Relaxed structures from a DFT study of an adlayer of atomic N on Si-terminated ZrSi2(021) (axes c < a < b)

They can include metastable forms and reference structures, such as a clean host or a free molecule. Learned potentials proposed many of the starting structures, and made any amorphous part.

A slab (NSi36Zr18), relaxed in rev-vdW-DF2 with the first 30 atoms held:
55
Lattice="9.9472 0 0 -3.7619 9.2084 0 0 0 22.5" pbc="T T F"
Si 2.498 0.55 6
Si 4.559 3.619 6
Si 6.621 6.689 6
Si 7.399 1.712 6.352
Si -0.487 4.781 6.352
Si 1.575 7.851 6.352
Zr 9.669 0.187 7.045
Zr 1.783 3.256 7.045
Zr 3.845 6.326 7.045
Zr 4.782 1.242 7.301
Zr 6.844 4.311 7.301
Zr -1.041 7.381 7.301
Si -0.833 2.787 7.994
Si 1.229 5.856 7.994
Si 3.291 8.926 7.994
Si 2.007 0.879 8.345
Si 4.068 3.949 8.345
Si 6.13 7.018 8.345
Si 5.917 2.707 9.291
Si -1.969 5.777 9.291
Si 0.093 8.846 9.291
Si 8.756 0.8 9.642
Si 0.871 3.869 9.642
Si 2.932 6.939 9.642
Zr 3.141 2.345 10.335
Zr 5.202 5.414 10.335
Zr -2.683 8.484 10.335
Zr 6.14 0.33 10.591
Zr 8.202 3.4 10.591
Zr 0.316 6.469 10.591
Si 0.519 1.884 11.283
Si 2.576 4.946 11.283
Si 4.641 8.019 11.252
Si 5.403 3.064 11.649
Si -0.431 9.187 11.649
Si -2.481 6.121 11.676
Si 7.243 1.852 12.591
Si -0.641 4.885 12.583
Si 1.387 7.942 12.591
Si 2.233 2.954 13.01
Si 4.335 5.988 13.007
Si -3.543 9.07 13.007
Zr 4.535 1.408 13.61
Zr 6.602 4.445 13.653
Zr -1.256 7.554 13.653
Zr 3.756 8.613 13.836
Zr -0.416 2.485 13.88
Zr 1.666 5.584 13.88
Si 1.81 1.018 14.541
Si 3.866 4.078 14.541
Si 5.955 7.136 14.513
Si -0.868 5.037 14.914
Si 7.005 1.878 15.052
Si 1.271 8.151 15.052
N 5.911 0.483 15.153

A slab (NSi36Zr18), relaxed in rev-vdW-DF2 with the first 30 atoms held:
55
Lattice="9.9472 0 0 -3.7619 9.2084 0 0 0 22.5" pbc="T T F"
Si 2.498 0.55 6
Si 4.559 3.619 6
Si 6.621 6.689 6
Si 7.399 1.712 6.352
Si -0.487 4.781 6.352
Si 1.575 7.851 6.352
Zr 9.669 0.187 7.045
Zr 1.783 3.256 7.045
Zr 3.845 6.326 7.045
Zr 4.782 1.242 7.301
Zr 6.844 4.311 7.301
Zr -1.041 7.381 7.301
Si -0.833 2.787 7.994
Si 1.229 5.856 7.994
Si 3.291 8.926 7.994
Si 2.007 0.879 8.345
Si 4.068 3.949 8.345
Si 6.13 7.018 8.345
Si 5.917 2.707 9.291
Si -1.969 5.777 9.291
Si 0.093 8.846 9.291
Si 8.756 0.8 9.642
Si 0.871 3.869 9.642
Si 2.932 6.939 9.642
Zr 3.141 2.345 10.335
Zr 5.202 5.414 10.335
Zr -2.683 8.484 10.335
Zr 6.14 0.33 10.591
Zr 8.202 3.4 10.591
Zr 0.316 6.469 10.591
Si 0.504 1.881 11.288
Si 2.573 4.961 11.288
Si 4.652 8.011 11.316
Si 3.344 0 11.639
Si 5.388 3.043 11.639
Si -2.476 6.117 11.643
Si 7.214 1.821 12.594
Si -0.662 4.899 12.613
Si 1.404 7.98 12.594
Si 2.232 2.955 12.997
Si 4.299 5.999 12.999
Si -3.566 9.099 12.999
Zr 4.535 1.408 13.645
Zr 6.579 4.457 13.607
Zr -1.276 7.572 13.607
Zr -0.435 2.508 13.883
Zr 1.637 5.593 13.883
Zr 3.733 8.628 13.907
Si 1.81 1.065 14.523
Si 3.822 4.06 14.523
Si 5.988 7.114 14.681
Si 6.993 1.972 14.934
Si 1.181 8.128 14.933
Si -1.046 5.157 15.038
N 7.412 6.157 15.038

A slab (NSi36Zr18), relaxed in rev-vdW-DF2 with the first 30 atoms held:
55
Lattice="9.9472 0 0 -3.7619 9.2084 0 0 0 22.5" pbc="T T F"
Si 2.498 0.55 6
Si 4.559 3.619 6
Si 6.621 6.689 6
Si 7.399 1.712 6.352
Si -0.487 4.781 6.352
Si 1.575 7.851 6.352
Zr 9.669 0.187 7.045
Zr 1.783 3.256 7.045
Zr 3.845 6.326 7.045
Zr 4.782 1.242 7.301
Zr 6.844 4.311 7.301
Zr -1.041 7.381 7.301
Si -0.833 2.787 7.994
Si 1.229 5.856 7.994
Si 3.291 8.926 7.994
Si 2.007 0.879 8.345
Si 4.068 3.949 8.345
Si 6.13 7.018 8.345
Si 5.917 2.707 9.291
Si -1.969 5.777 9.291
Si 0.093 8.846 9.291
Si 8.756 0.8 9.642
Si 0.871 3.869 9.642
Si 2.932 6.939 9.642
Zr 3.141 2.345 10.335
Zr 5.202 5.414 10.335
Zr -2.683 8.484 10.335
Zr 6.14 0.33 10.591
Zr 8.202 3.4 10.591
Zr 0.316 6.469 10.591
Si 0.513 1.878 11.294
Si 2.574 4.952 11.278
Si 4.641 8.023 11.294
Si 5.394 3.058 11.656
Si -2.466 6.118 11.652
Si -0.411 9.177 11.652
Si 7.182 1.858 12.618
Si -0.641 4.857 12.607
Si 1.446 7.965 12.607
Si -3.53 9.053 12.942
Si 2.251 2.936 13.027
Si 4.319 6.014 13.027
Zr 4.538 1.388 13.617
Zr 6.616 4.481 13.617
Zr -1.244 7.517 13.616
Zr 1.656 5.569 13.912
Zr -0.467 2.357 14.002
Zr 3.827 8.75 14.003
Si 1.861 0.961 14.486
Si 3.854 4.093 14.523
Si 5.999 7.121 14.486
Si -0.886 4.979 14.939
Si 1.241 8.146 14.939
Si 6.846 2.084 15.097
N 8.288 1.114 15.272

A slab (N4Si36Zr18), relaxed in rev-vdW-DF2 with the first 30 atoms held:
58
Lattice="9.9472 0 0 -3.7619 9.2084 0 0 0 22.5" pbc="T T F"
Si 2.498 0.55 6
Si 4.559 3.619 6
Si 6.621 6.689 6
Si 7.399 1.712 6.352
Si -0.487 4.781 6.352
Si 1.575 7.851 6.352
Zr 9.669 0.187 7.045
Zr 1.783 3.256 7.045
Zr 3.845 6.326 7.045
Zr 4.782 1.242 7.301
Zr 6.844 4.311 7.301
Zr -1.041 7.381 7.301
Si -0.833 2.787 7.994
Si 1.229 5.856 7.994
Si 3.291 8.926 7.994
Si 2.007 0.879 8.345
Si 4.068 3.949 8.345
Si 6.13 7.018 8.345
Si 5.917 2.707 9.291
Si -1.969 5.777 9.291
Si 0.093 8.846 9.291
Si 8.756 0.8 9.642
Si 0.871 3.869 9.642
Si 2.932 6.939 9.642
Zr 3.141 2.345 10.335
Zr 5.202 5.414 10.335
Zr -2.683 8.484 10.335
Zr 6.14 0.33 10.591
Zr 8.202 3.4 10.591
Zr 0.316 6.469 10.591
Si 0.503 1.881 11.259
Si 2.566 4.959 11.326
Si 4.656 8.019 11.275
Si 5.414 3.026 11.592
Si -2.44 6.127 11.633
Si -0.435 9.187 11.622
Si 7.215 1.823 12.611
Si 1.371 7.976 12.637
Si -0.653 4.916 12.656
Si 2.184 2.97 13.009
Si 4.286 6.011 13.004
Si -3.558 9.083 13.001
Zr 4.48 1.427 13.587
Zr 6.567 4.488 13.572
Zr -1.284 7.602 13.641
Zr -0.446 2.486 13.851
Zr 1.587 5.638 13.949
Zr 3.722 8.61 13.856
Si 1.773 1.03 14.519
Si 3.725 4.143 14.686
Si 5.959 7.176 14.718
N 5.149 3.212 14.999
Si 6.573 2.237 15.139
N 7.341 6.141 15.051
Si 1.255 8.263 15.106
N 6.058 0.581 15.224
N 7.902 3.349 15.298
Si -1.27 4.995 15.369

A slab (N4Si36Zr18), relaxed in rev-vdW-DF2 with the first 30 atoms held:
58
Lattice="9.9472 0 0 -3.7619 9.2084 0 0 0 22.5" pbc="T T F"
Si 2.498 0.55 6
Si 4.559 3.619 6
Si 6.621 6.689 6
Si 7.399 1.712 6.352
Si -0.487 4.781 6.352
Si 1.575 7.851 6.352
Zr 9.669 0.187 7.045
Zr 1.783 3.256 7.045
Zr 3.845 6.326 7.045
Zr 4.782 1.242 7.301
Zr 6.844 4.311 7.301
Zr -1.041 7.381 7.301
Si -0.833 2.787 7.994
Si 1.229 5.856 7.994
Si 3.291 8.926 7.994
Si 2.007 0.879 8.345
Si 4.068 3.949 8.345
Si 6.13 7.018 8.345
Si 5.917 2.707 9.291
Si -1.969 5.777 9.291
Si 0.093 8.846 9.291
Si 8.756 0.8 9.642
Si 0.871 3.869 9.642
Si 2.932 6.939 9.642
Zr 3.141 2.345 10.335
Zr 5.202 5.414 10.335
Zr -2.683 8.484 10.335
Zr 6.14 0.33 10.591
Zr 8.202 3.4 10.591
Zr 0.316 6.469 10.591
Si 2.579 4.949 11.28
Si 0.503 1.883 11.352
Si 4.633 8.03 11.353
Si 5.417 3.043 11.598
Si -2.456 6.115 11.599
Si -0.405 9.169 11.599
Si 7.229 1.826 12.598
Si -0.679 4.885 12.617
Si 1.407 7.989 12.616
Si 2.218 2.944 13.018
Si 4.299 6.042 13.017
Si -3.63 9.12 13.076
Zr 4.488 1.424 13.539
Zr 6.565 4.516 13.539
Zr -1.316 7.564 13.599
Zr 1.672 5.558 13.881
Zr -0.53 2.614 13.99
Zr 3.565 8.711 13.991
Si 1.789 1.047 14.691
Si 3.879 4.076 14.668
Si 5.893 7.157 14.689
Si 6.773 2.132 15.002
N 5.292 3.126 15.018
N 3.231 0.103 15.053
N 7.312 6.179 15.053
N 0.102 6.613 15.203
Si -1.09 5.301 15.27
Si 0.866 8.213 15.27

A slab (N4Si36Zr18), relaxed in rev-vdW-DF2 with the first 30 atoms held:
58
Lattice="9.9472 0 0 -3.7619 9.2084 0 0 0 22.5" pbc="T T F"
Si 2.498 0.55 6
Si 4.559 3.619 6
Si 6.621 6.689 6
Si 7.399 1.712 6.352
Si -0.487 4.781 6.352
Si 1.575 7.851 6.352
Zr 9.669 0.187 7.045
Zr 1.783 3.256 7.045
Zr 3.845 6.326 7.045
Zr 4.782 1.242 7.301
Zr 6.844 4.311 7.301
Zr -1.041 7.381 7.301
Si -0.833 2.787 7.994
Si 1.229 5.856 7.994
Si 3.291 8.926 7.994
Si 2.007 0.879 8.345
Si 4.068 3.949 8.345
Si 6.13 7.018 8.345
Si 5.917 2.707 9.291
Si -1.969 5.777 9.291
Si 0.093 8.846 9.291
Si 8.756 0.8 9.642
Si 0.871 3.869 9.642
Si 2.932 6.939 9.642
Zr 3.141 2.345 10.335
Zr 5.202 5.414 10.335
Zr -2.683 8.484 10.335
Zr 6.14 0.33 10.591
Zr 8.202 3.4 10.591
Zr 0.316 6.469 10.591
Si 0.501 1.876 11.305
Si 2.588 4.951 11.328
Si 4.639 8.021 11.345
Si 5.409 3.044 11.614
Si -2.427 6.11 11.614
Si -0.404 9.168 11.608
Si 7.207 1.838 12.569
Si -0.618 4.854 12.616
Si 1.427 7.937 12.612
Si -3.544 9.087 13.011
Si 2.252 2.974 13.05
Si 4.322 6.009 13.077
Zr 4.503 1.4 13.575
Zr 6.591 4.492 13.578
Zr -1.283 7.554 13.594
Zr 1.621 5.594 13.946
Zr 3.753 8.794 14.047
Zr -0.556 2.424 14.056
Si 1.851 1.022 14.504
Si 3.914 4.02 14.711
Si 5.988 7.127 14.707
Si -1.062 5.123 15.016
N 7.419 6.164 15.022
N 5.445 3.153 15.091
Si 1.108 8.035 15.072
N 5.642 0.39 15.243
N 8.119 1.451 15.418
Si 6.493 1.847 15.495

A slab (N4Si36Zr18), relaxed in rev-vdW-DF2 with the first 30 atoms held:
58
Lattice="9.9472 0 0 -3.7619 9.2084 0 0 0 22.5" pbc="T T F"
Si 2.498 0.55 6
Si 4.559 3.619 6
Si 6.621 6.689 6
Si 7.399 1.712 6.352
Si -0.487 4.781 6.352
Si 1.575 7.851 6.352
Zr 9.669 0.187 7.045
Zr 1.783 3.256 7.045
Zr 3.845 6.326 7.045
Zr 4.782 1.242 7.301
Zr 6.844 4.311 7.301
Zr -1.041 7.381 7.301
Si -0.833 2.787 7.994
Si 1.229 5.856 7.994
Si 3.291 8.926 7.994
Si 2.007 0.879 8.345
Si 4.068 3.949 8.345
Si 6.13 7.018 8.345
Si 5.917 2.707 9.291
Si -1.969 5.777 9.291
Si 0.093 8.846 9.291
Si 8.756 0.8 9.642
Si 0.871 3.869 9.642
Si 2.932 6.939 9.642
Zr 3.141 2.345 10.335
Zr 5.202 5.414 10.335
Zr -2.683 8.484 10.335
Zr 6.14 0.33 10.591
Zr 8.202 3.4 10.591
Zr 0.316 6.469 10.591
Si 0.532 1.872 11.284
Si 2.572 4.965 11.298
Si 4.629 8.024 11.307
Si 5.432 3.05 11.61
Si -2.462 6.102 11.624
Si -0.409 9.174 11.65
Si 7.254 1.795 12.593
Si -0.611 4.896 12.642
Si 1.417 7.953 12.557
Si 4.306 6.006 12.989
Si -3.53 9.039 13.034
Si 2.288 2.939 13.051
Zr 4.592 1.463 13.596
Zr 6.611 4.466 13.581
Zr -1.313 7.516 13.636
Zr -0.349 2.432 13.887
Zr 3.629 8.551 14.001
Zr 1.699 5.692 14.063
Si 3.916 4.101 14.524
Si 5.939 7.094 14.507
Si 1.936 1.005 14.751
Si 7.256 1.941 15.063
Si -0.948 4.936 15.097
N -0.427 9.111 15.055
N 7.855 3.567 15.272
N 2.095 7.403 15.32
N 5.838 1.027 15.437
Si 1.179 8.774 15.602

A slab (N6Si36Zr18), relaxed in rev-vdW-DF2 with the first 30 atoms held:
60
Lattice="9.9472 0 0 -3.7619 9.2084 0 0 0 22.5" pbc="T T F"
Si 2.498 0.55 6
Si 4.559 3.619 6
Si 6.621 6.689 6
Si 7.399 1.712 6.352
Si -0.487 4.781 6.352
Si 1.575 7.851 6.352
Zr 9.669 0.187 7.045
Zr 1.783 3.256 7.045
Zr 3.845 6.326 7.045
Zr 4.782 1.242 7.301
Zr 6.844 4.311 7.301
Zr -1.041 7.381 7.301
Si -0.833 2.787 7.994
Si 1.229 5.856 7.994
Si 3.291 8.926 7.994
Si 2.007 0.879 8.345
Si 4.068 3.949 8.345
Si 6.13 7.018 8.345
Si 5.917 2.707 9.291
Si -1.969 5.777 9.291
Si 0.093 8.846 9.291
Si 8.756 0.8 9.642
Si 0.871 3.869 9.642
Si 2.932 6.939 9.642
Zr 3.141 2.345 10.335
Zr 5.202 5.414 10.335
Zr -2.683 8.484 10.335
Zr 6.14 0.33 10.591
Zr 8.202 3.4 10.591
Zr 0.316 6.469 10.591
Si 0.495 1.863 11.284
Si 2.569 4.968 11.319
Si 4.644 8.023 11.286
Si 5.426 3.047 11.572
Si -0.413 9.137 11.607
Si -2.452 6.131 11.659
Si 1.42 8.017 12.61
Si 7.187 1.81 12.65
Si -0.685 4.917 12.661
Si 2.169 2.956 12.972
Si 4.275 6.037 13.007
Si -3.555 9.05 13.029
Zr 4.476 1.443 13.487
Zr 6.549 4.462 13.602
Zr -1.211 7.556 13.745
Zr -0.462 2.53 13.877
Zr 3.74 8.625 13.891
Zr 1.522 5.655 13.992
Si 3.679 4.156 14.617
Si 1.665 1.13 14.706
Si 5.961 7.146 14.74
N 5.032 3.187 15.038
N 3.128 0.281 15.078
N 7.342 6.087 15.093
Si 6.419 2.203 15.193
N 0.679 7.06 15.303
N 5.996 0.527 15.387
N 7.764 3.237 15.373
Si 0.839 8.709 15.441
Si -1.402 4.825 15.598

A slab (N6Si36Zr18), relaxed in rev-vdW-DF2 with the first 30 atoms held:
60
Lattice="9.9472 0 0 -3.7619 9.2084 0 0 0 22.5" pbc="T T F"
Si 2.498 0.55 6
Si 4.559 3.619 6
Si 6.621 6.689 6
Si 7.399 1.712 6.352
Si -0.487 4.781 6.352
Si 1.575 7.851 6.352
Zr 9.669 0.187 7.045
Zr 1.783 3.256 7.045
Zr 3.845 6.326 7.045
Zr 4.782 1.242 7.301
Zr 6.844 4.311 7.301
Zr -1.041 7.381 7.301
Si -0.833 2.787 7.994
Si 1.229 5.856 7.994
Si 3.291 8.926 7.994
Si 2.007 0.879 8.345
Si 4.068 3.949 8.345
Si 6.13 7.018 8.345
Si 5.917 2.707 9.291
Si -1.969 5.777 9.291
Si 0.093 8.846 9.291
Si 8.756 0.8 9.642
Si 0.871 3.869 9.642
Si 2.932 6.939 9.642
Zr 3.141 2.345 10.335
Zr 5.202 5.414 10.335
Zr -2.683 8.484 10.335
Zr 6.14 0.33 10.591
Zr 8.202 3.4 10.591
Zr 0.316 6.469 10.591
Si 0.5 1.889 11.337
Si 2.588 4.955 11.294
Si 4.633 8.024 11.353
Si 5.394 3.051 11.615
Si -2.46 6.085 11.605
Si -0.374 9.152 11.578
Si 7.159 1.89 12.606
Si -0.666 4.889 12.659
Si 1.441 7.964 12.655
Si 2.25 2.963 13.008
Si -3.578 9.114 12.995
Si 4.318 6.019 13.075
Zr -1.317 7.553 13.538
Zr 4.492 1.362 13.58
Zr 6.562 4.502 13.602
Zr 1.667 5.543 13.903
Zr -0.578 2.532 14.028
Zr 3.752 8.887 14.037
Si 1.653 1.132 14.663
Si 3.92 4.021 14.727
Si 5.931 7.156 14.703
N 2.993 0.133 15.049
N 5.359 3.013 15.1
N 7.375 6.229 15.063
N 8.018 1.49 15.335
Si -1.038 5.358 15.275
N 0.208 6.688 15.329
Si 0.585 8.354 15.285
N 5.721 0.14 15.422
Si 6.396 1.738 15.677

A slab (N6Si36Zr18), relaxed in rev-vdW-DF2 with the first 30 atoms held:
60
Lattice="9.9472 0 0 -3.7619 9.2084 0 0 0 22.5" pbc="T T F"
Si 2.498 0.55 6
Si 4.559 3.619 6
Si 6.621 6.689 6
Si 7.399 1.712 6.352
Si -0.487 4.781 6.352
Si 1.575 7.851 6.352
Zr 9.669 0.187 7.045
Zr 1.783 3.256 7.045
Zr 3.845 6.326 7.045
Zr 4.782 1.242 7.301
Zr 6.844 4.311 7.301
Zr -1.041 7.381 7.301
Si -0.833 2.787 7.994
Si 1.229 5.856 7.994
Si 3.291 8.926 7.994
Si 2.007 0.879 8.345
Si 4.068 3.949 8.345
Si 6.13 7.018 8.345
Si 5.917 2.707 9.291
Si -1.969 5.777 9.291
Si 0.093 8.846 9.291
Si 8.756 0.8 9.642
Si 0.871 3.869 9.642
Si 2.932 6.939 9.642
Zr 3.141 2.345 10.335
Zr 5.202 5.414 10.335
Zr -2.683 8.484 10.335
Zr 6.14 0.33 10.591
Zr 8.202 3.4 10.591
Zr 0.316 6.469 10.591
Si 0.521 1.891 11.335
Si 2.587 4.953 11.335
Si 4.633 8.026 11.307
Si 5.425 3.053 11.638
Si -2.477 6.104 11.601
Si -0.384 9.141 11.591
Si 7.19 1.869 12.603
Si -0.665 4.883 12.629
Si 1.439 7.946 12.661
Si 2.255 2.91 12.974
Si 4.357 6.037 12.972
Si -3.576 9.099 12.978
Zr -1.336 7.541 13.542
Zr 4.511 1.356 13.588
Zr 6.62 4.528 13.613
Zr -0.539 2.471 14.011
Zr 3.771 8.809 14.008
Zr 1.731 5.484 14.093
Si 5.929 7.148 14.503
Si 1.681 1.061 14.673
Si 4.16 3.979 14.669
N 3.07 0.12 15.019
Si -0.878 5.148 15.085
N 5.429 2.903 15.228
Si 0.644 8.277 15.193
N 8.089 1.391 15.322
N 0.1 6.658 15.259
N 5.777 0.048 15.44
N 2.94 4.776 15.478
Si 6.472 1.626 15.652

A slab (N8Si36Zr18), relaxed in rev-vdW-DF2 with the first 30 atoms held:
62
Lattice="9.9472 0 0 -3.7619 9.2084 0 0 0 22.5" pbc="T T F"
Si 2.498 0.55 6
Si 4.559 3.619 6
Si 6.621 6.689 6
Si 7.399 1.712 6.352
Si -0.487 4.781 6.352
Si 1.575 7.851 6.352
Zr 9.669 0.187 7.045
Zr 1.783 3.256 7.045
Zr 3.845 6.326 7.045
Zr 4.782 1.242 7.301
Zr 6.844 4.311 7.301
Zr -1.041 7.381 7.301
Si -0.833 2.787 7.994
Si 1.229 5.856 7.994
Si 3.291 8.926 7.994
Si 2.007 0.879 8.345
Si 4.068 3.949 8.345
Si 6.13 7.018 8.345
Si 5.917 2.707 9.291
Si -1.969 5.777 9.291
Si 0.093 8.846 9.291
Si 8.756 0.8 9.642
Si 0.871 3.869 9.642
Si 2.932 6.939 9.642
Zr 3.141 2.345 10.335
Zr 5.202 5.414 10.335
Zr -2.683 8.484 10.335
Zr 6.14 0.33 10.591
Zr 8.202 3.4 10.591
Zr 0.316 6.469 10.591
Si 0.517 1.875 11.28
Si 4.653 8.018 11.347
Si 2.601 4.982 11.37
Si -2.474 6.116 11.608
Si -0.357 9.195 11.608
Si 5.412 2.99 11.693
Si 1.409 7.902 12.53
Si -0.661 4.938 12.638
Si 7.227 1.806 12.667
Si 2.033 3.12 12.859
Si 4.332 6.039 12.973
Si -3.599 9.169 12.978
Zr -1.31 7.647 13.564
Zr 6.594 4.497 13.652
Zr 4.666 1.095 13.772
Zr -0.476 2.53 13.876
Zr 3.611 8.653 13.994
Zr 1.668 5.681 14.061
N 3.128 2.571 14.223
Si 5.821 7.313 14.638
Si 1.871 1.399 14.911
Si 4.041 3.933 14.906
N 2.973 0.041 15.038
N 7.191 6.387 15.043
N 1.898 8.889 15.164
N 5.564 3.273 15.319
Si -1.307 5.54 15.272
N 0.014 6.626 15.343
N 8.296 3.883 15.399
N 2.959 5.069 15.452
Si 7.129 2.571 15.702
Si 0.449 8.29 15.901

A slab (N8Si36Zr18), relaxed in rev-vdW-DF2 with the first 30 atoms held:
62
Lattice="9.9472 0 0 -3.7619 9.2084 0 0 0 22.5" pbc="T T F"
Si 2.498 0.55 6
Si 4.559 3.619 6
Si 6.621 6.689 6
Si 7.399 1.712 6.352
Si -0.487 4.781 6.352
Si 1.575 7.851 6.352
Zr 9.669 0.187 7.045
Zr 1.783 3.256 7.045
Zr 3.845 6.326 7.045
Zr 4.782 1.242 7.301
Zr 6.844 4.311 7.301
Zr -1.041 7.381 7.301
Si -0.833 2.787 7.994
Si 1.229 5.856 7.994
Si 3.291 8.926 7.994
Si 2.007 0.879 8.345
Si 4.068 3.949 8.345
Si 6.13 7.018 8.345
Si 5.917 2.707 9.291
Si -1.969 5.777 9.291
Si 0.093 8.846 9.291
Si 8.756 0.8 9.642
Si 0.871 3.869 9.642
Si 2.932 6.939 9.642
Zr 3.141 2.345 10.335
Zr 5.202 5.414 10.335
Zr -2.683 8.484 10.335
Zr 6.14 0.33 10.591
Zr 8.202 3.4 10.591
Zr 0.316 6.469 10.591
Si 0.525 1.897 11.316
Si 2.574 4.949 11.327
Si 4.618 8.014 11.354
Si -2.454 6.102 11.576
Si -0.344 9.172 11.603
Si 5.395 3.023 11.66
Si 7.171 1.865 12.614
Si 1.401 7.927 12.626
Si -0.652 4.925 12.669
Si -3.593 9.116 12.937
Si 2.29 2.919 12.992
Si 4.295 6.034 12.969
Zr -1.34 7.597 13.493
Zr 6.619 4.542 13.6
Zr 4.556 1.281 13.759
Zr -0.546 2.461 13.999
Zr 1.724 5.521 14.071
Zr 3.645 8.875 14.165
Si 5.812 7.269 14.547
Si 1.682 1.089 14.586
Si 4.107 3.904 14.652
N 2.943 0.039 15.081
N 7.193 6.406 15.062
N 5.557 3.094 15.242
Si -1.301 5.554 15.233
N 1.888 9.047 15.323
N 8.092 1.295 15.356
N 8.294 3.91 15.418
N 0.063 6.577 15.414
N 2.923 4.766 15.456
Si 0.467 8.242 15.552
Si 7.143 2.632 15.697

A slab (N8Si36Zr18), relaxed in rev-vdW-DF2 with the first 30 atoms held:
62
Lattice="9.9472 0 0 -3.7619 9.2084 0 0 0 22.5" pbc="T T F"
Si 2.498 0.55 6
Si 4.559 3.619 6
Si 6.621 6.689 6
Si 7.399 1.712 6.352
Si -0.487 4.781 6.352
Si 1.575 7.851 6.352
Zr 9.669 0.187 7.045
Zr 1.783 3.256 7.045
Zr 3.845 6.326 7.045
Zr 4.782 1.242 7.301
Zr 6.844 4.311 7.301
Zr -1.041 7.381 7.301
Si -0.833 2.787 7.994
Si 1.229 5.856 7.994
Si 3.291 8.926 7.994
Si 2.007 0.879 8.345
Si 4.068 3.949 8.345
Si 6.13 7.018 8.345
Si 5.917 2.707 9.291
Si -1.969 5.777 9.291
Si 0.093 8.846 9.291
Si 8.756 0.8 9.642
Si 0.871 3.869 9.642
Si 2.932 6.939 9.642
Zr 3.141 2.345 10.335
Zr 5.202 5.414 10.335
Zr -2.683 8.484 10.335
Zr 6.14 0.33 10.591
Zr 8.202 3.4 10.591
Zr 0.316 6.469 10.591
Si 0.505 1.853 11.324
Si 2.594 4.962 11.359
Si 4.643 8.021 11.369
Si 5.404 3.04 11.629
Si -2.452 6.103 11.594
Si -0.368 9.184 11.622
Si 7.198 1.852 12.595
Si -0.678 4.899 12.677
Si 1.429 7.946 12.654
Si 1.976 3.113 12.868
Si 4.301 5.971 12.967
Si -3.602 9.094 12.96
Zr 4.681 1.291 13.564
Zr 6.571 4.487 13.6
Zr -1.323 7.62 13.57
Zr -0.585 2.394 13.985
Zr 1.696 5.612 14.079
Zr 3.681 8.794 14.056
N 3.058 2.546 14.223
Si 5.801 7.228 14.581
Si 1.953 1.278 14.947
Si 4.03 3.904 14.869
N 7.172 6.332 15.047
N -0.661 9.196 15.114
Si -1.31 5.484 15.206
N 5.508 3.082 15.272
N 7.896 1.177 15.369
N 8.274 3.836 15.426
N 0.014 6.543 15.37
N 2.958 5.007 15.497
Si 0.718 8.18 15.489
Si 7.088 2.601 15.684

A slab (N8Si36Zr18), relaxed in rev-vdW-DF2 with the first 30 atoms held:
62
Lattice="9.9472 0 0 -3.7619 9.2084 0 0 0 22.5" pbc="T T F"
Si 2.498 0.55 6
Si 4.559 3.619 6
Si 6.621 6.689 6
Si 7.399 1.712 6.352
Si -0.487 4.781 6.352
Si 1.575 7.851 6.352
Zr 9.669 0.187 7.045
Zr 1.783 3.256 7.045
Zr 3.845 6.326 7.045
Zr 4.782 1.242 7.301
Zr 6.844 4.311 7.301
Zr -1.041 7.381 7.301
Si -0.833 2.787 7.994
Si 1.229 5.856 7.994
Si 3.291 8.926 7.994
Si 2.007 0.879 8.345
Si 4.068 3.949 8.345
Si 6.13 7.018 8.345
Si 5.917 2.707 9.291
Si -1.969 5.777 9.291
Si 0.093 8.846 9.291
Si 8.756 0.8 9.642
Si 0.871 3.869 9.642
Si 2.932 6.939 9.642
Zr 3.141 2.345 10.335
Zr 5.202 5.414 10.335
Zr -2.683 8.484 10.335
Zr 6.14 0.33 10.591
Zr 8.202 3.4 10.591
Zr 0.316 6.469 10.591
Si 0.522 1.876 11.328
Si 4.612 8.013 11.301
Si 2.584 4.974 11.352
Si 5.418 3.066 11.63
Si -2.482 6.123 11.604
Si -0.384 9.169 11.585
Si 7.153 1.86 12.599
Si -0.688 4.884 12.591
Si 1.413 7.962 12.657
Si 2.244 2.952 12.946
Si -3.6 9.042 12.926
Si 4.324 6.037 12.997
Zr -1.318 7.617 13.549
Zr 4.499 1.379 13.576
Zr 6.659 4.533 13.628
Zr -0.573 2.414 14.018
Zr 3.746 8.791 13.982
Zr 1.58 5.503 14.132
N -0.807 4.505 14.41
Si 1.688 1.073 14.47
Si 4.112 3.966 14.605
Si 5.838 7.215 14.694
N 7.307 6.345 14.94
N 3.017 0.215 15.098
N 5.464 3.006 15.222
N 0.14 6.796 15.34
Si 0.591 8.415 15.318
N 5.76 0.142 15.415
N 8.106 1.432 15.362
N 2.881 4.769 15.413
Si 6.484 1.703 15.609
Si -1.205 5.629 15.843

A slab (N10Si36Zr18), relaxed in rev-vdW-DF2 with the first 30 atoms held:
64
Lattice="9.9472 0 0 -3.7619 9.2084 0 0 0 22.5" pbc="T T F"
Si 2.498 0.55 6
Si 4.559 3.619 6
Si 6.621 6.689 6
Si 7.399 1.712 6.352
Si -0.487 4.781 6.352
Si 1.575 7.851 6.352
Zr 9.669 0.187 7.045
Zr 1.783 3.256 7.045
Zr 3.845 6.326 7.045
Zr 4.782 1.242 7.301
Zr 6.844 4.311 7.301
Zr -1.041 7.381 7.301
Si -0.833 2.787 7.994
Si 1.229 5.856 7.994
Si 3.291 8.926 7.994
Si 2.007 0.879 8.345
Si 4.068 3.949 8.345
Si 6.13 7.018 8.345
Si 5.917 2.707 9.291
Si -1.969 5.777 9.291
Si 0.093 8.846 9.291
Si 8.756 0.8 9.642
Si 0.871 3.869 9.642
Si 2.932 6.939 9.642
Zr 3.141 2.345 10.335
Zr 5.202 5.414 10.335
Zr -2.683 8.484 10.335
Zr 6.14 0.33 10.591
Zr 8.202 3.4 10.591
Zr 0.316 6.469 10.591
Si 0.494 1.829 11.215
Si 2.586 4.951 11.334
Si 4.638 7.994 11.367
Si 5.441 3.004 11.623
Si -2.458 6.095 11.586
Si 3.39 0 11.668
Si 7.322 1.843 12.565
Si 1.393 7.992 12.616
Si -0.633 4.774 12.741
Si 1.861 3.057 12.86
Si 4.316 5.985 12.952
Si -3.409 9.167 13.022
Zr 6.62 4.471 13.578
Zr -1.253 7.457 13.579
Zr 4.87 1.394 13.701
N 0.535 3.815 13.765
Zr 1.709 5.778 14.067
Zr 3.582 8.574 14.146
N 2.872 2.334 14.155
Si 5.857 7.254 14.453
Zr -0.664 2.122 14.686
Si 2.061 0.9 14.905
Si 3.624 3.853 14.909
N 5.264 3.27 15.032
N 7.124 6.343 15.1
N 7.122 1.216 15.154
N -0.286 9.142 15.248
Si -1.496 5.354 15.383
N 2.284 7.503 15.43
N -0.084 6.279 15.494
N 7.999 3.739 15.581
Si 0.669 7.814 15.685
N 0.731 1.343 15.807
Si 6.625 2.648 15.998
